Relaxed structures from a DFT study of Ge on In's site in InAl7N8 (Cm)

They can include metastable forms and reference structures, such as a clean host or a free molecule. Learned potentials proposed many of the starting structures, and made any amorphous part.

A periodic cell (Al28GeIn3N32, charge +1), relaxed in r2SCAN:
64
Lattice="-5.0701 6.3149 5.4776 5.0701 6.3149 -5.4776 -5.1002 6.3149 -5.4806" pbc="T T T"
Al -0.018 11.063 -8.205
N -0.725 9.5 -7.464
Al -2.616 9.484 -7.317
Al -2.522 12.63 -7.305
N -0.597 12.63 -7.288
Al -2.615 15.775 -7.315
Ge -5.09 6.313 -5.475
N -3.19 6.316 -5.468
Al -0.04 6.315 -5.453
N 1.897 6.316 -5.452
Al -5.102 9.462 -5.47
N -3.162 9.48 -5.458
In -0.01 9.483 -5.483
N 2.117 9.458 -5.464
In -5.097 12.63 -5.481
N -2.982 12.629 -5.474
Al -5.102 15.798 -5.469
N -3.162 15.78 -5.457
Al -0.025 12.629 -5.428
N -5.687 7.847 -4.563
N -5.689 17.411 -4.562
N -0.706 7.775 -4.491
Al -2.582 7.904 -4.524
Al 2.536 7.871 -4.542
N -5.744 10.909 -4.467
Al -2.547 11.06 -4.517
Al -2.548 14.198 -4.518
N -5.745 14.351 -4.467
N -0.664 11.175 -4.428
N -3.187 4.72 -2.715
Al -0.024 4.76 -2.742
N 1.907 4.758 -2.738
Al -5.088 7.881 -2.728
N -3.186 7.911 -2.714
Al -0.022 7.87 -2.742
N 1.909 7.872 -2.738
Al -5.101 11.031 -2.719
N -3.172 11.047 -2.7
Al 0.001 11.055 -2.692
Al -5.102 14.229 -2.72
N -3.173 14.212 -2.7
N -0.712 6.315 -1.964
N -5.793 9.444 -1.987
Al -2.5 3.158 -1.825
N -0.578 3.164 -1.82
Al -2.598 6.315 -1.823
Al -2.499 9.472 -1.823
N -0.577 9.465 -1.82
Al -7.625 12.629 -1.835
N -5.704 12.63 -1.81
Al -2.603 12.63 -1.796
N -0.641 12.63 -1.766
N -3.14 6.315 0.033
In -5.082 9.462 -0.004
N -2.954 9.486 0.015
Al -2.536 11.075 0.936
Al -2.527 4.727 0.957
N -5.734 7.769 1.049
Al -2.528 7.902 0.958
Al -7.654 11.041 0.953
N -5.777 11.17 0.987
N -3.166 4.747 2.769
Al -5.07 7.89 2.784
N -3.168 7.882 2.769

A periodic cell (Al28GeIn3N32, charge -1), relaxed in r2SCAN:
64
Lattice="-5.0701 6.3149 5.4776 5.0701 6.3149 -5.4776 -5.1002 6.3149 -5.4806" pbc="T T T"
Al -0.056 11.067 -8.255
N -0.739 9.49 -7.478
Al -2.629 9.461 -7.313
Al -2.523 12.629 -7.298
N -0.604 12.63 -7.291
Al -2.629 15.799 -7.313
N 1.78 6.315 -5.461
N -3.173 9.453 -5.456
In 0 9.516 -5.512
N 2.104 9.478 -5.487
N -3 12.629 -5.47
N -3.172 15.805 -5.455
Al -0.309 6.315 -5.441
Al -0.037 12.629 -5.441
Al 2.45 7.853 -4.554
N -5.825 7.881 -4.536
Al -2.482 7.882 -4.542
N -5.759 10.896 -4.501
Al -2.556 11.047 -4.528
N -0.678 11.184 -4.452
Al -2.556 14.211 -4.528
N -5.758 14.364 -4.501
N -5.825 17.379 -4.536
N -0.595 7.897 -4.409
Al -5.127 7.878 -2.778
Al -5.097 11.018 -2.765
Al -5.096 14.241 -2.766
N -3.202 4.727 -2.747
Al 0.005 4.732 -2.694
N 1.909 4.753 -2.697
N -3.203 7.903 -2.746
Al 0.004 7.898 -2.695
N 1.909 7.877 -2.695
N -3.193 11.01 -2.731
Al -0.048 11.094 -2.688
N -3.192 14.249 -2.731
N -0.721 6.315 -1.966
N -5.809 9.455 -2
N -5.611 12.63 -1.964
Al -2.614 6.315 -1.853
N -0.826 12.63 -1.869
N -0.589 3.141 -1.806
Al -2.508 3.168 -1.841
Al -2.508 9.463 -1.841
N -0.589 9.488 -1.805
Al -7.552 12.63 -1.836
Al -2.713 12.629 -1.8
Al -0.036 3.088 0.024
N -3.15 6.315 0.013
In -0.014 6.314 0.003
In -5.071 9.429 -0.035
N -2.966 9.467 -0.01
Al -0.036 9.542 0.024
N -7.385 12.63 -0.016
Al -2.538 4.727 0.95
Al -2.538 7.903 0.95
Al -7.552 11.063 0.934
Al -2.62 11.093 0.922
N -5.748 7.76 1.025
N -5.665 11.047 1.07
N -3.19 4.764 2.757
Al -5.117 7.85 2.789
N -3.19 7.866 2.757
Ge -5.055 6.315 5.424

A periodic cell (Al56GeIn7N64, charge +1), relaxed in r2SCAN:
128
Lattice="-10.1702 -6.3149 -0.003 10.1702 -6.3149 0.003 0.0301 -6.3149 10.9582" pbc="T T T"
Ge -0.007 -12.63 0.013
In -5.079 -9.464 0.005
N -2.952 -9.485 0.015
Al -0.014 -9.488 0.01
N 1.921 -9.475 0.023
N -8.281 -6.315 0.009
Al -5.097 -6.315 0.032
N -3.152 -6.315 0.031
In 0 -6.315 0.004
N 2.113 -6.315 0.008
Al 5.042 -6.315 0.035
N 6.995 -6.315 0.03
In -5.079 -3.167 0.005
N 1.922 -3.155 0.023
N -2.951 -3.145 0.015
Al -0.014 -3.141 0.009
Al -2.546 -11.075 0.94
N -0.601 -11.098 0.917
Al 7.625 -7.87 0.944
N -0.601 -1.532 0.918
Al 2.507 -11.046 0.957
N -0.653 -8.039 1.008
Al -7.664 -7.899 0.953
Al -2.531 -7.901 0.957
Al 2.546 -7.891 0.958
N -5.788 -7.761 0.997
N 4.425 -7.786 1.014
N -5.787 -4.869 0.997
N 4.425 -4.844 1.014
Al -2.531 -4.729 0.957
Al 2.546 -4.739 0.958
N -0.652 -4.59 1.008
Al -0.003 -14.201 2.75
N -3.162 -11.072 2.747
Al -0.003 -11.059 2.749
Al 5.06 -11.074 2.749
Al -5.11 -7.871 2.746
N 1.898 -11.034 2.761
N -8.272 -7.911 2.758
N -3.19 -7.875 2.752
Al -0.004 -7.914 2.752
N 1.907 -7.911 2.764
Al 5.081 -7.877 2.753
N 7.008 -7.873 2.751
N -3.19 -4.755 2.752
Al 5.08 -4.753 2.754
Al -0.003 -4.715 2.752
N 1.908 -4.719 2.764
N -0.712 -9.49 3.49
N -5.802 -6.315 3.521
N 4.386 -6.315 3.522
N -0.711 -3.14 3.491
Al -2.605 -9.471 3.642
Al 7.565 -9.474 3.645
Al -2.501 -6.315 3.646
Al -2.495 -12.63 3.656
N -0.574 -12.629 3.66
Al 2.485 -12.63 3.658
Al -7.578 -9.476 3.652
N -5.656 -9.471 3.659
Al 2.592 -9.469 3.655
N 4.514 -9.473 3.662
N -0.575 -6.314 3.661
Al 2.495 -6.315 3.651
In -5.067 -12.63 5.478
N -2.953 -12.63 5.484
Al -0.008 -12.629 5.519
N 1.944 -12.63 5.505
N -8.047 -9.474 5.481
Al -5.091 -9.472 5.514
N -3.134 -9.466 5.501
In 0.008 -9.465 5.472
N 2.123 -9.471 5.483
Al 5.079 -9.473 5.517
N 7.036 -9.478 5.504
In -5.065 -6.315 5.473
N -2.951 -6.315 5.479
Al -0.006 -6.315 5.521
N 1.943 -6.315 5.504
In 0.008 -3.165 5.472
Al -2.528 -14.208 6.434
Al 2.563 -14.211 6.435
Al -2.528 -11.051 6.434
Al 7.647 -11.059 6.44
Al -7.609 -11.048 6.429
Al 2.563 -11.048 6.435
Al -2.523 -7.886 6.437
Al 2.562 -7.896 6.431
N -0.648 -14.099 6.492
N -0.648 -11.16 6.492
N -5.732 -10.937 6.495
N 4.446 -10.937 6.497
N -5.725 -8.007 6.494
N 4.439 -8.008 6.498
N -0.641 -7.764 6.53
N -0.642 -4.865 6.53
N -3.17 -14.224 8.248
Al 0.011 -14.187 8.232
N 1.925 -14.193 8.244
Al 5.1 -14.221 8.239
N -8.247 -11.067 8.246
Al 0.011 -11.073 8.232
N 1.924 -11.067 8.243
Al -5.089 -11.034 8.24
N -3.17 -11.036 8.248
Al 5.1 -11.038 8.239
N 1.923 -7.878 8.248
Al 5.081 -7.91 8.243
Al 0.021 -17.371 8.265
N 7.03 -11.047 8.256
N -3.14 -7.898 8.253
Al 0.021 -7.888 8.266
N -0.692 -12.63 9.005
N -5.769 -9.467 9.007
N 4.402 -9.477 9.01
Al -2.479 -15.784 9.133
N -0.559 -15.785 9.143
Al 2.515 -15.78 9.13
Al -7.601 -12.63 9.13
Al -2.578 -12.63 9.133
Al 2.606 -12.63 9.131
N 4.528 -12.63 9.144
Al -2.479 -9.476 9.133
N -0.559 -9.475 9.142
Al 2.515 -9.48 9.13
N -5.682 -12.63 9.163
Al 7.589 -12.63 9.167
N -0.615 -6.314 9.202

A periodic cell (Al28GeIn3N32, charge +1), relaxed in HSE06:
64
Lattice="-5.0701 6.3149 5.4776 5.0701 6.3149 -5.4776 -5.1002 6.3149 -5.4806" pbc="T T T"
Al -0.022 11.069 -8.217
N -0.718 9.505 -7.463
Al -2.612 9.487 -7.317
Al -2.519 12.629 -7.306
N -0.593 12.63 -7.284
Al -2.614 15.773 -7.318
Ge -5.091 6.317 -5.467
N -3.21 6.313 -5.474
N 1.9 6.314 -5.453
Al -5.103 9.457 -5.469
N -3.162 9.479 -5.459
In -0.012 9.483 -5.483
N 2.112 9.457 -5.463
In -5.094 12.629 -5.479
N -2.982 12.631 -5.474
Al -5.102 15.802 -5.469
N -3.162 15.781 -5.46
Al -0.039 6.315 -5.449
Al -0.023 12.631 -5.422
N -5.686 7.834 -4.576
N -5.684 17.427 -4.578
N -0.713 7.778 -4.496
Al -2.593 7.899 -4.527
Al 2.536 7.869 -4.54
N -5.742 10.91 -4.47
Al -2.547 11.061 -4.518
Al -2.546 14.2 -4.517
N -5.741 14.349 -4.47
N -0.662 11.172 -4.426
N -3.188 4.718 -2.713
Al -0.025 4.76 -2.746
N 1.907 4.759 -2.738
Al -5.092 7.876 -2.738
N -3.189 7.911 -2.713
Al -0.027 7.869 -2.747
N 1.905 7.87 -2.737
Al -5.103 11.029 -2.72
N -3.172 11.051 -2.7
Al -0.001 11.059 -2.687
Al -5.102 14.23 -2.72
N -3.171 14.21 -2.7
N -0.709 6.314 -1.959
N -5.79 9.44 -1.985
Al -2.501 3.156 -1.823
N -0.577 3.165 -1.821
Al -2.598 6.315 -1.823
Al -2.502 9.473 -1.825
N -0.579 9.465 -1.82
Al -7.622 12.63 -1.834
N -5.7 12.63 -1.807
Al -2.595 12.63 -1.795
N -0.628 12.629 -1.74
N -3.137 6.315 0.034
In -5.08 9.461 -0.007
N -2.957 9.488 0.014
Al -2.532 11.075 0.937
Al -2.527 4.726 0.959
Al -2.527 7.904 0.958
Al -7.661 11.044 0.952
N -5.782 11.166 0.982
N -5.731 7.774 1.053
N -3.167 4.748 2.772
Al -5.069 7.885 2.792
N -3.165 7.883 2.771

A periodic cell (Al28GeIn3N32, charge -1), relaxed in HSE06:
64
Lattice="-5.0701 6.3149 5.4776 5.0701 6.3149 -5.4776 -5.1002 6.3149 -5.4806" pbc="T T T"
Al -0.059 11.069 -8.262
N -0.737 9.493 -7.475
Al -2.629 9.464 -7.316
Al -2.522 12.63 -7.297
N -0.601 12.63 -7.288
Al -2.629 15.796 -7.316
N 1.776 6.315 -5.461
N -3.172 9.455 -5.459
In -0.002 9.517 -5.514
N 2.098 9.474 -5.49
N -3 12.63 -5.467
N -3.172 15.805 -5.459
Al -0.321 6.315 -5.444
Al -0.034 12.63 -5.436
Al 2.452 7.85 -4.556
N -5.823 7.862 -4.546
Al -2.489 7.879 -4.544
N -5.755 10.895 -4.506
Al -2.555 11.046 -4.526
Al -2.555 14.213 -4.526
N -5.755 14.364 -4.506
N -5.823 17.397 -4.546
N -0.598 7.901 -4.409
N -0.675 11.181 -4.45
Al -5.129 7.876 -2.785
Al -5.097 11.016 -2.767
Al -5.097 14.244 -2.767
N -3.204 4.729 -2.744
Al 0.002 4.731 -2.695
N 1.908 4.756 -2.697
N -3.204 7.901 -2.744
Al 0.002 7.899 -2.695
N 1.908 7.874 -2.698
N -3.192 11.012 -2.73
Al -0.049 11.1 -2.682
N -3.192 14.248 -2.73
N -0.718 6.315 -1.959
N -5.807 9.451 -1.998
N -5.613 12.63 -1.972
N -0.589 3.14 -1.803
Al -2.509 3.166 -1.842
Al -2.614 6.315 -1.85
Al -2.509 9.463 -1.842
N -0.589 9.49 -1.803
Al -7.553 12.63 -1.842
Al -2.708 12.63 -1.797
N -0.815 12.63 -1.839
Al -0.037 3.079 0.026
N -3.147 6.315 0.017
In -0.01 6.315 0.006
In -5.072 9.428 -0.036
N -2.972 9.47 -0.012
Al -0.037 9.55 0.026
N -7.384 12.63 -0.023
Al -2.537 4.722 0.946
Al -2.537 7.908 0.947
Al -7.56 11.066 0.934
Al -2.618 11.095 0.922
N -5.744 7.764 1.028
N -5.669 11.043 1.069
N -3.19 4.76 2.753
Al -5.119 7.845 2.796
N -3.19 7.87 2.753
Ge -5.044 6.315 5.435

A periodic cell (Al28GeIn3N32, net moment 1 μB), relaxed in HSE06:
64
Lattice="-5.0701 6.3149 5.4776 5.0701 6.3149 -5.4776 -5.1002 6.3149 -5.4806" pbc="T T T"
Al -0.02 11.062 -8.213
N -0.731 9.503 -7.473
Al -2.619 9.484 -7.325
Al -2.521 12.63 -7.316
N -0.595 12.63 -7.296
Al -2.619 15.775 -7.325
N -3.199 6.316 -5.481
Al -0.04 6.315 -5.46
N 1.903 6.315 -5.461
N -3.168 9.48 -5.466
In 0 9.485 -5.488
N 2.141 9.456 -5.472
In -5.093 12.63 -5.487
N -2.979 12.629 -5.489
N -3.167 15.779 -5.466
Al -0.027 12.629 -5.435
N -5.678 7.832 -4.575
N -5.68 17.427 -4.575
N -0.711 7.773 -4.5
Al -2.585 7.901 -4.535
Al 2.542 7.871 -4.548
N -5.739 10.91 -4.471
Al -2.548 11.064 -4.525
Al -2.549 14.195 -4.526
N -5.739 14.35 -4.472
N -0.668 11.179 -4.43
Al -0.025 4.76 -2.755
Al -0.025 7.87 -2.755
N -3.185 4.718 -2.723
N 1.907 4.76 -2.746
Al -5.09 7.882 -2.735
N -3.185 7.912 -2.723
N 1.908 7.87 -2.747
Al -5.104 11.03 -2.722
N -3.171 11.046 -2.707
Al -0.002 11.056 -2.7
Al -5.104 14.229 -2.722
N -3.171 14.214 -2.707
N -0.71 6.315 -1.967
N -5.802 9.442 -1.995
Al -2.497 3.158 -1.831
N -0.574 3.165 -1.828
Al -2.597 6.315 -1.832
Al -2.497 9.472 -1.831
N -0.574 9.464 -1.829
Al -7.627 12.63 -1.841
N -5.706 12.63 -1.812
Al -2.6 12.63 -1.806
N -0.636 12.631 -1.756
Al -0.012 3.144 0.007
N -3.137 6.315 0.025
In -5.07 9.46 -0.011
N -2.929 9.488 0.005
Al -0.012 9.487 0.006
Ge -10.156 12.629 -0.004
Al -2.522 4.725 0.95
Al -7.657 11.044 0.942
Al -2.529 11.073 0.93
N -5.739 7.765 1.046
Al -2.522 7.904 0.95
N -5.782 11.171 0.978
N -3.169 4.749 2.76
Al -5.072 7.889 2.776
N -3.169 7.88 2.76

A periodic cell (Al28GeIn3N32, charge +1), relaxed in DD-RSH-CAM:
64
Lattice="-5.0701 6.3149 5.4776 5.0701 6.3149 -5.4776 -5.1002 6.3149 -5.4806" pbc="T T T"
Al -0.021 11.07 -8.218
N -0.717 9.507 -7.466
Al -2.611 9.487 -7.318
Al -2.518 12.629 -7.305
N -0.592 12.63 -7.283
Al -2.613 15.772 -7.32
Ge -5.09 6.317 -5.467
N -3.212 6.313 -5.474
N 1.9 6.314 -5.453
Al -5.102 9.455 -5.468
N -3.16 9.48 -5.459
In -0.015 9.483 -5.483
N 2.112 9.455 -5.462
In -5.096 12.629 -5.478
N -2.981 12.631 -5.474
Al -5.102 15.803 -5.468
N -3.16 15.78 -5.46
Al -0.042 6.315 -5.448
Al -0.023 12.631 -5.418
N -5.686 7.832 -4.578
N -5.683 17.429 -4.58
N -0.715 7.776 -4.495
Al -2.593 7.898 -4.526
Al 2.536 7.869 -4.541
N -5.743 10.906 -4.471
Al -2.546 11.063 -4.517
Al -2.545 14.198 -4.517
N -5.742 14.353 -4.47
N -0.662 11.175 -4.424
N -3.188 4.718 -2.712
Al -0.026 4.762 -2.747
N 1.907 4.759 -2.738
Al -5.092 7.875 -2.739
N -3.189 7.91 -2.713
Al -0.028 7.868 -2.747
N 1.905 7.87 -2.737
Al -5.104 11.027 -2.722
N -3.173 11.051 -2.7
Al -0.001 11.059 -2.687
Al -5.103 14.232 -2.722
N -3.171 14.209 -2.699
N -0.709 6.314 -1.961
N -5.79 9.438 -1.988
Al -2.501 3.156 -1.822
N -0.578 3.165 -1.821
Al -2.597 6.315 -1.824
Al -2.502 9.473 -1.824
N -0.579 9.465 -1.82
Al -7.624 12.63 -1.835
N -5.702 12.63 -1.808
Al -2.595 12.63 -1.794
N -0.627 12.629 -1.737
N -3.135 6.315 0.034
In -5.083 9.461 -0.006
N -2.956 9.49 0.014
Al -2.532 11.075 0.936
Al -2.526 4.723 0.959
Al -2.525 7.907 0.957
Al -7.661 11.045 0.953
N -5.783 11.168 0.983
N -5.731 7.772 1.056
N -3.167 4.747 2.771
Al -5.069 7.885 2.793
N -3.165 7.884 2.77

A periodic cell (Al28GeIn3N32, charge -1), relaxed in DD-RSH-CAM:
64
Lattice="-5.0701 6.3149 5.4776 5.0701 6.3149 -5.4776 -5.1002 6.3149 -5.4806" pbc="T T T"
Al -0.059 11.069 -8.263
N -0.736 9.493 -7.478
Al -2.627 9.464 -7.316
Al -2.524 12.63 -7.296
N -0.603 12.63 -7.289
Al -2.627 15.795 -7.317
N 1.782 6.315 -5.461
N -3.169 9.455 -5.459
In -0.005 9.516 -5.512
N 2.097 9.474 -5.49
N -2.999 12.63 -5.467
N -3.169 15.805 -5.459
Al -0.326 6.315 -5.441
Al -0.036 12.63 -5.434
Al 2.452 7.852 -4.555
N -5.824 7.86 -4.547
Al -2.486 7.875 -4.546
N -5.755 10.892 -4.505
Al -2.554 11.048 -4.525
Al -2.553 14.211 -4.525
N -5.755 14.368 -4.506
N -5.824 17.399 -4.547
N -0.6 7.899 -4.406
N -0.675 11.184 -4.447
Al -5.129 7.876 -2.785
Al -5.097 11.015 -2.769
Al -5.097 14.244 -2.769
N -3.203 4.729 -2.745
Al 0.001 4.732 -2.696
N 1.906 4.755 -2.698
N -3.203 7.9 -2.745
Al 0.001 7.898 -2.696
N 1.906 7.875 -2.698
N -3.192 11.012 -2.73
Al -0.048 11.1 -2.681
N -3.192 14.247 -2.73
N -0.718 6.315 -1.961
N -5.806 9.451 -2
N -5.612 12.63 -1.976
Al -2.613 6.315 -1.852
N -0.591 3.139 -1.804
Al -2.51 3.166 -1.841
Al -2.511 9.464 -1.841
N -0.591 9.49 -1.804
Al -7.549 12.63 -1.842
Al -2.706 12.63 -1.798
N -0.813 12.63 -1.832
Al -0.037 3.08 0.026
N -3.146 6.315 0.016
In -0.012 6.315 0.006
In -5.075 9.428 -0.034
N -2.973 9.47 -0.012
Al -0.037 9.55 0.026
N -7.374 12.63 -0.027
Al -2.535 4.72 0.945
Al -2.535 7.91 0.945
Al -7.556 11.07 0.932
Al -2.618 11.093 0.922
N -5.745 7.761 1.031
N -5.67 11.046 1.072
N -3.188 4.758 2.752
Al -5.117 7.845 2.796
N -3.188 7.872 2.752
Ge -5.064 6.315 5.439

A periodic cell (Al28GeIn3N32, net moment 1 μB), relaxed in DD-RSH-CAM:
64
Lattice="-5.0701 6.3149 5.4776 5.0701 6.3149 -5.4776 -5.1002 6.3149 -5.4806" pbc="T T T"
Al -0.02 11.064 -8.215
N -0.728 9.504 -7.473
Al -2.616 9.485 -7.326
Al -2.52 12.63 -7.315
N -0.595 12.63 -7.294
Al -2.617 15.775 -7.326
N -3.201 6.316 -5.48
Al -0.043 6.315 -5.459
N 1.901 6.315 -5.461
N -3.164 9.481 -5.467
In -0.005 9.484 -5.487
N 2.135 9.454 -5.473
N -2.978 12.629 -5.488
N -3.164 15.778 -5.467
Al -0.027 12.629 -5.431
N -5.678 7.829 -4.577
N -5.68 17.43 -4.576
N -0.712 7.772 -4.498
Al -2.585 7.9 -4.534
Al 2.542 7.87 -4.55
N -5.739 10.906 -4.473
Al -2.546 11.066 -4.525
Al -2.546 14.193 -4.525
N -5.739 14.354 -4.474
N -0.667 11.179 -4.428
Al -0.026 4.761 -2.754
Al -0.025 7.869 -2.754
N -3.186 4.718 -2.722
N 1.908 4.759 -2.747
Al -5.09 7.88 -2.738
N -3.186 7.912 -2.722
N 1.908 7.87 -2.747
Al -5.106 11.029 -2.725
N -3.172 11.046 -2.707
Al -0.001 11.056 -2.698
Al -5.106 14.231 -2.725
N -3.172 14.213 -2.707
N -0.71 6.315 -1.968
N -5.798 9.44 -1.996
Al -2.497 3.157 -1.83
N -0.575 3.165 -1.828
Al -2.595 6.315 -1.832
Al -2.497 9.472 -1.83
N -0.575 9.464 -1.828
Al -7.63 12.63 -1.843
N -5.709 12.63 -1.813
Al -2.601 12.63 -1.805
N -0.636 12.631 -1.755
Al -0.01 3.141 0.007
N -3.135 6.315 0.026
In 0.005 6.315 -0.006
In -5.075 9.46 -0.009
N -2.935 9.49 0.005
Al -0.01 9.489 0.006
Ge -10.156 12.629 -0.006
Al -2.521 4.722 0.949
Al -2.521 7.907 0.949
Al -7.656 11.045 0.944
Al -2.529 11.074 0.928
N -5.737 7.765 1.049
N -5.783 11.172 0.98
N -3.168 4.747 2.758
Al -5.071 7.889 2.778
N -3.168 7.882 2.759
